Relaxed point defects in InAs (R3m)

Each is one defect in a periodic cell, named by the atoms that it adds and removes. Nearby atoms may have rearranged, and its site needn't be the most stable one. Unless it was free, the lattice is the bulk crystal's, which may come from another functional.

One As vacancy (As34In35, charge +3), relaxed in r2SCAN:
69
Lattice="-8.6233 -7.468 0 2.1558 -11.202 0 0 -2.4893 17.6959" pbc="T T T"
In -4.278 -7.436 0.046
In -2.197 -3.72 0.044
In -4.302 -14.964 0.063
In -2.132 -11.182 0.059
In 2.136 -11.19 0.063
In 0.01 -7.484 0.087
As -6.471 -11.207 2.621
As -6.472 -18.668 2.675
As -4.312 -14.936 2.682
As -2.155 -11.203 2.672
As -4.315 -7.458 2.661
As -0.001 -7.464 2.702
As -2.169 -3.741 2.658
In -2.161 -13.684 3.536
In -0.011 -9.953 3.544
In -4.324 -9.947 3.503
In -6.477 -6.219 3.538
In -2.174 -6.213 3.542
In -0.016 -2.488 3.504
In -6.471 -13.678 3.551
As -4.317 -17.442 6.18
As -6.468 -13.682 6.22
As -2.144 -13.689 6.177
As -4.306 -9.951 6.151
As -0.008 -9.969 6.182
As -2.175 -6.212 6.183
As -0.017 -2.49 6.152
In -6.47 -18.688 7.022
In -4.275 -14.963 7.007
In -6.464 -11.164 7.003
In -2.161 -11.215 7.025
In -4.308 -7.484 7.035
In -0.027 -7.491 7.004
In -2.147 -3.741 7.041
As -6.456 -18.689 9.686
As -4.233 -14.978 9.699
As -2.143 -11.203 9.688
As -6.456 -11.133 9.693
As -4.3 -7.476 9.698
As -0.055 -7.508 9.696
As -2.151 -3.738 9.703
In -6.462 -13.688 9.966
In 0.014 -9.986 10.548
In -4.318 -17.455 10.551
In -2.129 -13.658 10.566
In -4.274 -9.942 10.563
In -2.181 -6.2 10.569
In -0.026 -2.481 10.564
As -4.377 -17.464 13.215
As -2.092 -13.651 13.231
As -4.246 -9.966 13.224
As -0.003 -10 13.217
As -2.208 -6.171 13.231
As -0.026 -2.451 13.229
In 0.048 -14.925 14.243
In -4.344 -7.474 14.152
In -6.506 -18.65 14.258
In -3.829 -15.205 14.342
In -2.138 -11.226 14.251
In -6.453 -10.679 14.347
In -0.478 -7.739 14.352
As -4.312 -7.469 16.798
As -6.46 -18.672 16.868
As -4.28 -14.953 16.87
As 0.009 -14.937 16.855
As -6.453 -11.18 16.876
As -2.136 -11.2 16.865
As -0.019 -7.482 16.876
In -6.465 -13.692 17.682

One As vacancy (As34In35, charge -3), relaxed in r2SCAN:
69
Lattice="-8.6233 -7.468 0 2.1558 -11.202 0 0 -2.4893 17.6959" pbc="T T T"
In -4.355 -14.914 0.02
In -2.128 -11.24 0.004
In -4.306 -7.494 0.013
In 0.033 -7.437 0.028
In -6.483 -11.103 0.053
In -2.142 -3.634 0.063
In -6.449 -18.396 0.577
As -2.215 -11.322 2.637
As -4.415 -15.183 2.658
As -6.639 -11.103 2.702
As 0.038 -7.699 2.667
As -4.227 -7.449 2.651
As -1.956 -3.597 2.717
In 0.305 -10.497 3.242
In -6.805 -6.775 3.178
In -2.204 -13.858 3.428
In -6.502 -13.7 3.438
In -4.339 -9.986 3.425
In -2.021 -6.201 3.475
In 0.011 -1.789 3.633
As -4.388 -17.467 6.001
As 0.017 -9.988 6.044
As -6.493 -13.696 6.141
As -2.188 -13.716 6.131
As -4.309 -9.974 6.128
As -2.174 -6.231 6.153
As -0.009 -2.473 6.257
In -4.334 -15.011 6.981
In -6.456 -11.216 7.036
In -2.115 -11.205 6.996
In -4.388 -7.471 6.969
In -0.015 -7.532 7.005
In -2.173 -3.748 7.036
In -6.482 -18.647 7.121
As -4.304 -14.953 9.678
As -6.453 -11.216 9.712
As -2.151 -11.217 9.689
As -4.312 -7.476 9.668
As 0.002 -7.473 9.693
As -2.154 -3.743 9.71
As -6.462 -18.661 9.775
In -4.291 -17.414 10.623
In -6.465 -13.701 10.611
In -2.163 -13.695 10.615
In -4.31 -9.948 10.609
In -0.025 -9.944 10.615
In -2.168 -6.225 10.607
In 0.002 -2.497 10.61
As -4.288 -17.412 13.273
As -6.472 -13.668 13.274
As -2.151 -13.696 13.279
As -4.313 -9.938 13.277
As -0.013 -9.94 13.262
As -2.149 -6.192 13.277
As 0.01 -2.486 13.257
In -6.459 -18.662 14.139
In -4.32 -14.934 14.191
In -6.455 -11.189 14.244
In -2.155 -11.211 14.185
In -4.279 -7.456 14.22
In 0.005 -7.467 14.195
In 0.03 -14.919 14.253
As -6.465 -18.639 16.758
As -4.334 -14.905 16.835
As -2.125 -11.212 16.821
As -0.002 -7.432 16.838
As 0.151 -14.831 16.898
As -6.563 -11.097 16.883
As -4.284 -7.438 16.867

One As vacancy (As34In35, charge +1), relaxed in r2SCAN:
69
Lattice="-8.6233 -7.468 0 2.1558 -11.202 0 0 -2.4893 17.6959" pbc="T T T"
In -4.312 -14.95 0.014
In -6.539 -11.161 0.088
As -6.469 -18.673 2.621
As -2.158 -11.192 2.634
As -4.323 -7.465 2.628
As 0 -7.446 2.644
As -2.162 -3.727 2.615
As -4.313 -14.932 2.661
As -6.46 -11.199 2.71
In -2.159 -13.675 3.52
In -4.304 -9.93 3.54
In -0.003 -9.943 3.499
In -6.481 -6.222 3.527
In -2.178 -6.204 3.508
In -0.026 -2.475 3.528
In -6.475 -13.69 3.555
As -4.316 -17.445 6.191
As -6.476 -13.697 6.222
As -2.152 -13.684 6.184
As -4.297 -9.957 6.191
As -0.005 -9.97 6.157
As -2.185 -6.22 6.166
As -0.03 -2.485 6.18
In -6.472 -11.184 7.023
In -0.034 -7.494 7.024
In -6.477 -18.68 7.071
In -4.286 -14.962 7.052
In -2.14 -11.209 7.084
In -4.308 -7.488 7.091
In -2.16 -3.754 7.069
As -6.475 -18.695 9.73
As -4.265 -14.971 9.744
As -2.127 -11.174 9.745
As -6.477 -11.129 9.703
As -0.094 -7.505 9.703
As -2.181 -3.751 9.725
As -4.305 -7.501 9.75
In -6.511 -13.682 10.07
In -4.324 -17.465 10.603
In -2.146 -13.643 10.614
In -0.06 -2.498 10.646
In -4.294 -9.973 10.677
In 0.035 -9.956 10.686
In -2.211 -6.194 10.684
As -4.333 -17.453 13.259
As -2.102 -13.523 13.262
As -4.497 -10.151 13.308
As 0.108 -9.698 13.32
As -2.166 -6.308 13.314
As 0.009 -2.52 13.285
In -0.022 -14.971 14.12
In -6.679 -11.668 14.128
In 0.338 -7.016 14.101
In -6.506 -18.667 14.202
In -2.115 -10.99 14.176
In -4.372 -7.615 14.178
In -3.918 -15.09 14.313
As -6.462 -18.685 16.836
As -0.016 -14.944 16.782
As -6.471 -11.236 16.773
As -2.126 -11.17 16.819
As -4.314 -7.485 16.818
As 0.032 -7.443 16.757
As -4.335 -14.917 16.875
In -2.14 -13.661 17.688
In -4.324 -9.974 17.679
In 0.022 -9.916 17.694
In -2.142 -6.221 17.66
In -0.009 -2.517 17.668

One As vacancy (As34In35, charge -1), relaxed in r2SCAN:
69
Lattice="-8.6233 -7.468 0 2.1558 -11.202 0 0 -2.4893 17.6959" pbc="T T T"
In -4.376 -14.955 0.04
In -6.504 -11.11 0.022
In -4.367 -7.451 0.038
In -2.174 -3.684 0.053
In 1.784 -11.011 0.426
As -2.144 -11.371 2.604
As 0.025 -7.496 2.621
As -4.376 -15.261 2.683
As -6.374 -11.197 2.66
As -4.218 -7.391 2.678
As -1.881 -3.531 2.693
In 0.244 -10.176 2.995
In -2.155 -13.898 3.47
In -6.416 -13.742 3.485
In -4.176 -9.93 3.462
In -2.038 -6.094 3.539
In -8.248 -9.491 3.569
In -6.676 -6.755 3.566
As 0.097 -10.028 5.876
As -2.153 -13.738 6.145
As -4.265 -9.968 6.134
As -4.325 -17.45 6.204
As -6.455 -13.691 6.151
As -2.136 -6.243 6.188
As 0.024 -2.47 6.197
In -2.058 -11.213 6.938
In 0.042 -7.575 6.95
In -6.428 -11.204 7.033
In -2.132 -3.754 7.046
In -6.476 -18.672 7.122
In -4.312 -14.955 7.06
In -4.316 -7.501 7.051
As -2.143 -11.193 9.645
As -4.308 -14.939 9.729
As -6.453 -11.211 9.7
As -4.313 -7.492 9.721
As 0.016 -7.495 9.652
As -2.147 -3.738 9.708
As -6.482 -18.661 9.766
In -4.31 -17.42 10.626
In -6.487 -13.683 10.62
In -2.153 -13.662 10.593
In -4.315 -9.971 10.634
In -0.033 -9.944 10.635
In -2.15 -6.234 10.569
In 0.009 -2.491 10.596
As -2.17 -6.215 13.235
As -4.333 -17.433 13.283
As -2.19 -13.677 13.258
As -6.494 -13.639 13.298
As -4.359 -9.965 13.316
As -0.043 -9.943 13.288
As -0.024 -2.484 13.252
In -0.017 -14.934 14.142
In -6.5 -18.686 14.164
In -4.343 -14.947 14.158
In -2.185 -11.21 14.204
In -4.302 -7.465 14.186
In -0.013 -7.455 14.166
In -6.54 -11.163 14.317
As -6.528 -18.663 16.814
As -4.398 -14.951 16.809
As -0.039 -14.928 16.787
As -2.197 -11.207 16.849
As -4.32 -7.442 16.844
As -0.025 -7.406 16.807
As -6.676 -11.052 17.023
In -2.23 -13.738 17.663
In -0.032 -9.876 17.68

One As vacancy (As34In35, charge +2, atomic moments summing to 0.4 μB), relaxed in r2SCAN:
69
Lattice="-8.6233 -7.468 0 2.1558 -11.202 0 0 -2.4893 17.6959" pbc="T T T"
In -4.314 -14.958 0.028
In -2.145 -11.177 0.018
In 2.134 -11.208 0.022
In -4.292 -7.452 0.023
In 0.012 -7.466 0.029
In -2.17 -3.722 0.005
In -6.49 -11.198 0.056
As -2.159 -11.198 2.648
As -2.162 -3.734 2.639
As -6.469 -18.673 2.652
As -4.314 -14.932 2.661
As -6.464 -11.206 2.679
As -4.314 -7.464 2.654
As 0.002 -7.458 2.662
In -2.162 -13.682 3.521
In -4.314 -9.943 3.533
In -0.008 -9.948 3.516
In -6.476 -6.216 3.529
In -2.167 -6.211 3.528
In -0.018 -2.484 3.522
In -6.473 -13.689 3.554
As -4.315 -17.439 6.182
As -6.471 -13.696 6.216
As -2.151 -13.691 6.174
As -4.304 -9.955 6.181
As -0.003 -9.969 6.166
As -2.169 -6.219 6.178
As -0.017 -2.493 6.171
In -6.468 -18.688 7.037
In -4.287 -14.959 7.036
In -6.466 -11.191 7.023
In -2.147 -11.215 7.045
In -0.02 -7.495 7.028
In -4.306 -7.481 7.057
In -2.155 -3.746 7.052
As -6.46 -18.696 9.698
As -4.248 -14.976 9.726
As -2.136 -11.194 9.706
As -6.459 -11.142 9.709
As -4.3 -7.479 9.718
As -0.068 -7.509 9.714
As -2.165 -3.74 9.712
In -6.481 -13.693 10.081
In -4.322 -17.463 10.58
In -2.136 -13.649 10.6
In 0.023 -9.985 10.605
In -4.278 -9.947 10.604
In -2.193 -6.192 10.623
In -0.035 -2.492 10.597
As -4.361 -17.444 13.236
As -0.025 -2.508 13.249
As -2.135 -13.59 13.252
As -4.346 -9.992 13.255
As 0.053 -9.909 13.258
As -2.181 -6.232 13.267
In -6.479 -18.69 14.216
In -0.02 -14.951 14.183
In -2.13 -11.111 14.203
In -4.352 -7.493 14.177
In -0.025 -7.442 14.207
In -4.03 -15.071 14.286
In -6.504 -11.1 14.255
As -6.461 -18.686 16.839
As -0.008 -14.939 16.818
As -2.138 -11.187 16.832
As -4.312 -7.472 16.813
As 0.01 -7.465 16.834
As -4.318 -14.935 16.869
As -6.458 -11.212 16.861

One As vacancy (As34In35, charge -2, atomic moments summing to 0.5 μB), relaxed in r2SCAN:
69
Lattice="-8.6233 -7.468 0 2.1558 -11.202 0 0 -2.4893 17.6959" pbc="T T T"
In -4.375 -14.946 0.031
In -6.495 -11.111 0.031
In -4.34 -7.465 0.027
In -0.009 -7.41 0.013
In -2.165 -3.649 0.048
In 1.972 -11.008 0.479
As -2.165 -11.348 2.621
As 0.021 -7.606 2.649
As -4.403 -15.23 2.675
As -6.49 -11.151 2.678
As -4.217 -7.405 2.666
As -1.913 -3.536 2.697
In 0.326 -10.352 3.126
In -4.236 -9.949 3.437
In -6.725 -6.758 3.434
In -2.183 -13.874 3.453
In -6.471 -13.724 3.461
In -2.018 -6.127 3.503
In 0.234 -1.902 3.573
As 0.062 -10.005 5.973
As -4.347 -17.456 6.13
As -6.473 -13.693 6.145
As -2.166 -13.724 6.14
As -4.278 -9.968 6.126
As -2.144 -6.233 6.167
As 0.013 -2.464 6.209
In -4.319 -14.972 7.023
In -6.438 -11.205 7.026
In -2.079 -11.204 6.973
In 0.018 -7.556 6.989
In -4.335 -7.486 7.011
In -2.145 -3.748 7.038
In -6.479 -18.662 7.129
As -4.308 -14.948 9.704
As -6.454 -11.214 9.7
As -2.148 -11.206 9.669
As -4.313 -7.485 9.695
As 0.01 -7.486 9.68
As -2.15 -3.739 9.706
As -6.474 -18.667 9.775
In -4.303 -17.42 10.622
In -6.476 -13.692 10.615
In -2.161 -13.679 10.602
In -4.314 -9.96 10.619
In -0.03 -9.947 10.63
In -2.161 -6.229 10.586
In 0.007 -2.499 10.609
As -4.321 -17.426 13.277
As -6.49 -13.657 13.283
As -2.184 -13.683 13.265
As -4.345 -9.95 13.292
As -0.035 -9.941 13.28
As -2.169 -6.207 13.251
As -0.014 -2.489 13.259
In -6.489 -18.678 14.158
In -4.339 -14.945 14.175
In -0.011 -14.929 14.181
In -2.181 -11.207 14.196
In -4.301 -7.461 14.2
In -0.012 -7.459 14.181
In -6.501 -11.182 14.274
As -6.508 -18.658 16.792
As -4.372 -14.938 16.824
As 0.037 -14.877 16.82
As -2.17 -11.208 16.837
As -0.019 -7.419 16.824
As -6.612 -11.079 16.942
As -4.307 -7.437 16.854
In -2.189 -13.733 17.683

One As vacancy (As34In35, charge -4, atomic moments summing to 0.5 μB), relaxed in r2SCAN:
69
Lattice="-8.6233 -7.468 0 2.1558 -11.202 0 0 -2.4893 17.6959" pbc="T T T"
In -4.365 -14.917 0.022
In -2.115 -11.229 0.034
In -4.315 -7.497 0.042
In 0.05 -7.435 0.032
In -6.469 -11.111 0.054
In -2.167 -3.651 0.063
In -6.451 -18.53 0.654
As -4.359 -15.11 2.655
As -2.104 -11.206 2.668
As -6.59 -11.145 2.695
As -0.005 -7.64 2.664
As -4.344 -7.431 2.678
As -2.027 -3.641 2.705
In -6.96 -6.658 3.235
In 0.488 -10.382 3.274
In -6.498 -13.712 3.411
In -2.196 -13.746 3.413
In -4.317 -9.976 3.407
In -2.112 -6.213 3.449
In 0.012 -1.845 3.445
As -4.373 -17.468 6.042
As -6.487 -13.701 6.129
As -2.183 -13.71 6.132
As -4.316 -9.977 6.126
As 0.019 -9.993 6.072
As -2.165 -6.236 6.146
As -0.011 -2.476 6.159
In -4.328 -15.009 6.984
In -6.482 -11.212 7.013
In -2.124 -11.202 6.999
In -4.368 -7.473 6.977
In -0.005 -7.537 7
In -2.152 -3.743 7.015
In -6.476 -18.679 7.103
As -4.303 -14.959 9.681
As -6.456 -11.221 9.702
As -2.15 -11.224 9.694
As -4.313 -7.485 9.677
As 0.006 -7.481 9.692
As -2.151 -3.749 9.702
As -6.462 -18.683 9.766
In -4.299 -17.425 10.622
In -6.463 -13.704 10.609
In -2.164 -13.701 10.616
In -4.308 -9.957 10.61
In -0.018 -9.953 10.617
In -2.167 -6.234 10.604
In 0.002 -2.511 10.628
As -4.297 -17.41 13.276
As -6.47 -13.674 13.268
As -2.149 -13.686 13.272
As -4.315 -9.94 13.271
As -0.004 -9.944 13.27
As -2.154 -6.202 13.269
As 0.007 -2.491 13.274
In -6.458 -18.667 14.187
In -4.31 -14.925 14.195
In -6.449 -11.2 14.247
In -2.157 -11.201 14.196
In -4.289 -7.459 14.215
In 0.005 -7.465 14.2
In 0.014 -14.932 14.257
As -6.464 -18.709 16.81
As -4.318 -14.906 16.835
As -2.125 -11.201 16.831
As -0.001 -7.428 16.837
As 0.136 -14.852 16.89
As -6.551 -11.111 16.875
As -4.3 -7.453 16.855

One In vacancy (As35In34, charge -3), loosely relaxed in r2SCAN:
69
Lattice="-8.6233 -7.468 0 2.1558 -11.202 0 0 -2.4893 17.6959" pbc="T T T"
In -6.464 -18.64 0.037
In -2.171 -11.197 0.044
In -4.311 -7.462 0.029
In -2.136 -3.749 0.041
In -4.309 -14.925 0.174
In -6.466 -11.187 0.153
In 0.004 -7.462 0.188
As -6.466 -18.675 2.671
As -6.472 -11.561 2.74
As -2.147 -11.189 2.68
As -4.321 -7.469 2.666
As -2.157 -3.761 2.677
As -4.617 -14.734 2.776
As 0.335 -7.278 2.791
In -4.316 -17.269 3.445
In -4.457 -10.019 3.444
In 0.114 -2.548 3.449
In -2.26 -13.756 3.45
In -0.002 -9.808 3.463
In -2.041 -6.318 3.456
As -6.476 -13.713 5.836
As -4.307 -17.396 6.149
As -2.18 -13.703 6.149
As -4.35 -9.969 6.152
As 0.002 -9.935 6.159
As -2.144 -6.251 6.155
As 0.023 -2.507 6.151
In -6.455 -18.685 6.989
In -4.421 -14.879 7.004
In -6.464 -11.361 6.998
In -2.155 -11.206 6.987
In -4.315 -7.482 7.015
In 0.116 -7.415 7.01
In -2.156 -3.749 6.986
As -6.455 -18.685 9.683
As -4.316 -14.942 9.699
As -6.46 -11.23 9.696
As -2.145 -11.21 9.683
As -4.305 -7.481 9.7
As 0.021 -7.472 9.702
As -2.15 -3.748 9.683
In -4.314 -17.422 10.595
In -6.467 -13.695 10.635
In -2.161 -13.694 10.587
In -4.315 -9.966 10.596
In 0.006 -9.957 10.586
In -2.149 -6.226 10.596
In 0.002 -2.497 10.589
As -4.321 -17.415 13.261
As -6.47 -13.693 13.29
As -2.16 -13.685 13.259
As -4.315 -9.954 13.268
As 0.002 -9.952 13.254
As -2.156 -6.222 13.265
As -0.001 -2.483 13.261
In -6.465 -18.674 14.201
In -4.301 -14.941 14.208
In 0.003 -14.942 14.185
In -6.464 -11.21 14.192
In -2.141 -11.203 14.191
In -4.316 -7.467 14.188
In 0.002 -7.48 14.208
As -6.458 -18.642 16.842
As -4.317 -14.945 16.844
As 0.009 -14.94 16.831
As -6.465 -11.213 16.835
As -2.125 -11.191 16.84
As -4.32 -7.456 16.837
As 0.029 -7.487 16.842

One In vacancy (As35In34, charge -2, atomic moments summing to 0.6 μB), relaxed in r2SCAN:
69
Lattice="-8.6233 -7.468 0 2.1558 -11.202 0 0 -2.4893 17.6959" pbc="T T T"
In -6.464 -18.64 0.021
In -2.166 -11.189 0.031
In -4.301 -7.465 0.023
In -2.14 -3.744 0.025
In -6.468 -11.205 0.081
In 0.01 -7.457 0.147
In -4.29 -14.932 0.156
As -6.443 -18.665 2.664
As -4.616 -14.741 2.749
As -6.489 -11.427 2.701
As -2.124 -11.192 2.672
As -4.333 -7.487 2.665
As -2.187 -3.77 2.666
As 0.306 -7.278 2.751
In -4.299 -17.271 3.474
In -2.273 -13.764 3.463
In -4.379 -10.028 3.502
In 0.029 -9.827 3.493
In -2.047 -6.324 3.468
In 0.031 -2.55 3.495
As -6.481 -13.702 5.833
As -4.312 -17.39 6.159
As -2.196 -13.71 6.153
As -4.355 -9.981 6.177
As 0 -9.925 6.169
As -2.136 -6.251 6.158
As 0.019 -2.516 6.17
In -6.458 -18.682 7.006
In -4.446 -14.865 7.024
In -6.472 -11.377 7.025
In -2.152 -11.215 7.008
In -4.314 -7.475 7.021
In 0.127 -7.398 7.031
In -2.171 -3.75 7.007
As -6.454 -18.686 9.691
As -4.31 -14.944 9.708
As -6.461 -11.228 9.708
As -2.146 -11.214 9.694
As -4.305 -7.485 9.7
As 0.015 -7.476 9.712
As -2.151 -3.749 9.693
In -4.311 -17.423 10.598
In -6.466 -13.698 10.631
In -2.16 -13.696 10.597
In -4.317 -9.967 10.6
In 0.005 -9.959 10.59
In -2.154 -6.228 10.6
In 0.001 -2.499 10.597
As -4.318 -17.42 13.261
As -6.469 -13.694 13.285
As -2.157 -13.682 13.264
As -4.314 -9.958 13.266
As 0.006 -9.958 13.254
As -2.16 -6.221 13.265
As -0.001 -2.483 13.263
In -6.46 -18.676 14.195
In -4.298 -14.944 14.191
In 0.005 -14.941 14.176
In -6.464 -11.212 14.182
In -2.14 -11.201 14.18
In -4.314 -7.475 14.177
In 0 -7.483 14.18
As -6.447 -18.64 16.837
As -4.304 -14.954 16.832
As 0.008 -14.938 16.827
As -6.459 -11.211 16.831
As -2.122 -11.192 16.83
As -4.311 -7.465 16.825
As 0.021 -7.488 16.819

One interstitial As atom (As36In35, charge +1), loosely relaxed in r2SCAN:
71
Lattice="-8.6233 -7.468 0 2.1558 -11.202 0 0 -2.4893 17.6959" pbc="T T T"
In -2.171 -11.195 0.017
In 2.139 -11.187 0.011
In -4.312 -7.453 0.026
In -2.158 -3.721 0.003
As -4.257 -14.988 2.5
As -6.488 -11.125 2.634
As -0.089 -7.506 2.638
As -2.195 -3.71 2.648
As -6.494 -18.66 2.662
As -2.197 -11.184 2.663
As -4.322 -7.453 2.672
In -6.463 -13.711 3.099
In -2.221 -13.664 3.507
In -6.503 -6.205 3.518
In -0.061 -2.474 3.539
In -0.031 -9.988 3.592
In -4.315 -9.918 3.604
In -2.197 -6.171 3.554
As -5.423 -12.906 5.605
As -6.527 -15.031 5.68
As -4.345 -17.454 6.182
As -2.117 -13.703 6.167
As -0.128 -10.067 6.232
As -4.315 -9.809 6.248
As -2.105 -6.159 6.201
As -0.019 -2.448 6.183
In -6.535 -18.666 7.121
In -2.269 -11.244 7.121
In -6.488 -11.057 7.146
In -4.25 -7.362 7.134
In -2.116 -3.705 7.128
In -4.119 -15.025 7.203
In -0.1 -7.572 7.152
As -6.488 -18.662 9.759
As -4.34 -14.927 9.797
As -6.504 -11.203 9.762
As -2.188 -11.21 9.757
As -0.03 -7.47 9.771
As -4.325 -7.447 9.771
As -2.178 -3.727 9.764
In -0.037 -9.956 10.641
In -4.34 -9.944 10.622
In -4.342 -17.426 10.66
In -6.522 -13.675 10.656
In -2.173 -13.672 10.664
In -2.184 -6.2 10.66
In -0.04 -2.469 10.65
As -4.334 -17.409 13.303
As -6.491 -13.674 13.299
As -2.169 -13.679 13.301
As -4.333 -9.95 13.266
As -0.028 -9.941 13.287
As -2.161 -6.199 13.297
As -0.021 -2.477 13.293
In -4.308 -7.473 14.13
In -6.492 -18.668 14.165
In -4.322 -14.923 14.172
In -0.01 -14.929 14.19
In -6.477 -11.187 14.172
In -2.175 -11.195 14.167
In -0.011 -7.468 14.186
As -6.477 -18.672 16.813
As -4.312 -14.931 16.819
As -0.006 -14.93 16.838
As -6.466 -11.169 16.824
As -2.178 -11.214 16.815
As -4.263 -7.493 16.771
As 0.003 -7.47 16.84
In -4.271 -17.451 17.569
In -6.471 -13.655 17.662
In -0.032 -9.967 17.674

One interstitial As atom (As36In35, charge +3), loosely relaxed in r2SCAN:
71
Lattice="-8.6233 -7.468 0 2.1558 -11.202 0 0 -2.4893 17.6959" pbc="T T T"
As -6.439 -18.683 2.575
As -6.464 -11.177 2.619
As -2.149 -11.234 2.552
As -0.028 -7.482 2.621
As -4.319 -7.444 2.587
As -2.158 -3.728 2.609
As -4.347 -14.925 2.666
In -6.54 -13.65 3.445
In 0.001 -9.994 3.371
In -4.274 -9.933 3.38
In -2.171 -13.692 3.47
In -6.482 -6.216 3.478
In -2.181 -6.203 3.457
In -0.017 -2.474 3.463
As 0.057 -10.223 6.026
As -4.068 -9.854 6.04
As -4.295 -17.427 6.136
As -2.194 -13.764 6.134
As -2.111 -6.207 6.13
As 0.035 -2.523 6.141
As -6.527 -13.669 6.338
In -6.224 -10.934 6.846
In -0.144 -7.834 6.853
In -2.108 -11.32 7.025
In -4.268 -7.413 7.028
In -6.359 -18.737 7.055
In -4.308 -14.989 7.116
In -2.161 -3.73 7.062
As 0.542 -5.289 8.244
As -6.492 -11.273 9.614
As 0.039 -7.415 9.594
As -6.38 -18.694 9.69
As -4.213 -14.977 9.737
As -2.081 -11.218 9.665
As -4.32 -7.499 9.672
As -2.129 -3.766 9.71
In -2.189 -6.248 10.628
In -0.003 -2.488 10.642
In -4.272 -17.444 10.666
In -6.304 -13.778 10.741
In -2.101 -13.685 10.654
In 0.087 -10.115 10.661
In -4.134 -9.914 10.652
As -4.304 -17.428 13.28
As -6.473 -13.693 13.327
As -2.143 -13.691 13.272
As -4.314 -9.964 13.258
As 0.012 -9.939 13.261
As -2.16 -6.235 13.251
As 0.004 -2.483 13.262
In 0.018 -14.958 14.134
In -2.139 -11.216 14.143
In -6.445 -18.676 14.161
In -4.284 -14.958 14.165
In -6.468 -11.198 14.16
In -4.306 -7.469 14.166
In -0.019 -7.47 14.174
As -6.455 -18.681 16.797
As -4.294 -14.951 16.798
As 0.028 -14.953 16.769
As -6.433 -11.21 16.792
As -2.134 -11.201 16.783
As -4.31 -7.459 16.806
As 0.014 -7.476 16.808
In -2.134 -13.697 17.609
In -8.607 -9.971 17.628
In -4.291 -9.939 17.642
In -4.33 -17.419 17.687
In -6.452 -13.694 17.65
In 0.013 -9.959 17.654
In -2.152 -6.218 17.657

One interstitial As atom (As36In35, charge -1), loosely relaxed in r2SCAN:
71
Lattice="-8.6233 -7.468 0 2.1558 -11.202 0 0 -2.4893 17.6959" pbc="T T T"
In -2.202 -11.199 0.034
In 2.124 -11.166 0.037
In -4.343 -7.463 0.033
In -2.17 -3.719 0.012
As -4.295 -14.955 2.577
As -6.504 -11.206 2.624
As -0.095 -7.481 2.571
As -2.191 -3.71 2.648
As -6.504 -18.636 2.68
As -2.201 -11.195 2.672
As -4.35 -7.484 2.671
In -6.507 -13.753 3.415
In -2.203 -6.199 3.516
In -0.025 -2.476 3.517
In -2.21 -13.671 3.574
In -4.362 -9.975 3.612
In -0.055 -9.927 3.591
In -6.495 -6.194 3.572
As -6.643 -15.093 5.776
As -5.307 -12.878 5.773
As -4.236 -17.423 6.22
As -2.002 -13.817 6.212
As -0.121 -10.079 6.234
As -4.169 -9.826 6.249
As -2.131 -6.125 6.171
As 0.09 -2.415 6.171
In -6.461 -18.589 7.033
In -4.236 -14.924 7.147
In -2.203 -11.366 7.083
In -6.39 -11.023 7.128
In -0.181 -7.548 7.099
In -4.219 -7.382 7.094
In -1.972 -3.681 7.104
As -6.487 -18.656 9.707
As -2.181 -11.224 9.738
As -0.045 -7.466 9.743
As -2.149 -3.738 9.748
As -4.345 -14.933 9.766
As -6.502 -11.18 9.758
As -4.309 -7.454 9.752
In -4.339 -17.432 10.62
In -6.519 -13.672 10.607
In -2.171 -13.693 10.623
In -0.032 -9.952 10.609
In -4.333 -9.945 10.608
In -0.036 -2.449 10.639
In -2.18 -6.207 10.662
As -4.341 -17.415 13.278
As -6.501 -13.67 13.267
As -2.181 -13.694 13.272
As -4.343 -9.941 13.259
As -0.037 -9.946 13.265
As -2.182 -6.191 13.303
As -0.03 -2.466 13.288
In -2.191 -11.21 14.141
In -6.495 -18.66 14.171
In -4.339 -14.929 14.161
In -0.018 -14.917 14.198
In -6.488 -11.186 14.167
In -4.326 -7.469 14.16
In -0.022 -7.466 14.161
As -6.499 -18.654 16.813
As -4.341 -14.932 16.807
As -0.022 -14.919 16.843
As -6.501 -11.173 16.811
As -2.215 -11.225 16.781
As -4.306 -7.479 16.8
As -0.018 -7.463 16.803
In -4.314 -17.429 17.655
In -6.501 -13.657 17.693
In -0.082 -9.96 17.652

One interstitial As atom (As36In35, charge -3), relaxed in r2SCAN:
71
Lattice="-8.6233 -7.468 0 2.1558 -11.202 0 0 -2.4893 17.6959" pbc="T T T"
In 0.005 -7.457 -0.001
As -6.483 -18.665 2.612
As -4.288 -14.915 2.621
As -6.463 -11.203 2.634
As -2.166 -11.18 2.597
As -4.298 -7.455 2.623
As 0.026 -7.45 2.628
As -2.156 -3.718 2.614
In -0.016 -9.938 3.528
In -6.478 -6.208 3.518
In -2.142 -6.207 3.547
In -6.45 -13.679 3.577
In -2.146 -13.647 3.55
In -4.321 -9.937 3.562
In -0.005 -2.479 3.554
As -4.351 -17.436 6.141
As -6.378 -13.724 6.215
As -2.123 -13.659 6.164
As -0.008 -9.965 6.162
As -4.347 -9.873 6.204
As -2.149 -6.247 6.162
As -0.049 -2.567 6.194
In -6.468 -18.735 7.006
In -2.197 -11.189 7.022
In 0.035 -7.462 7.009
In -6.454 -11.225 7.075
In -4.198 -14.99 7.262
In -4.347 -7.392 7.285
In -2.197 -3.801 7.304
As -4.251 -4.975 8.722
As -6.357 -18.443 9.649
As -2.034 -11.417 9.674
As -6.494 -11.259 9.734
As -0.259 -7.527 9.653
As -4.645 -14.651 9.895
As -4.444 -7.966 9.922
As -1.648 -3.569 9.931
In -4.139 -17.219 10.411
In -2.007 -13.952 10.421
In -2.435 -6.197 10.375
In -0.015 -9.987 10.54
In -6.897 -13.663 10.655
In -4.23 -10.396 10.683
In -8.298 -9.613 10.683
As -4.304 -17.394 13.145
As -2.164 -13.707 13.143
As -2.203 -6.205 13.122
As -0.011 -9.95 13.223
As -6.574 -13.657 13.302
As -4.301 -10.033 13.324
As 0.061 -2.405 13.324
In -4.332 -14.928 14.045
In 0.007 -14.934 14.033
In -6.432 -18.594 14.146
In -2.12 -11.264 14.128
In -4.318 -7.47 14.058
In -0.09 -7.467 14.123
In -6.475 -11.202 14.228
As -4.312 -14.925 16.735
As 0.006 -14.936 16.725
As -4.309 -7.468 16.745
As -6.447 -18.642 16.806
As -2.131 -11.21 16.789
As -0.024 -7.472 16.787
As -6.465 -11.207 16.869
In -4.29 -17.394 17.679
In -6.476 -13.713 17.686
In -2.157 -13.693 17.655
In 2.129 -13.675 17.672
In -4.295 -9.941 17.684
In -2.176 -6.202 17.674
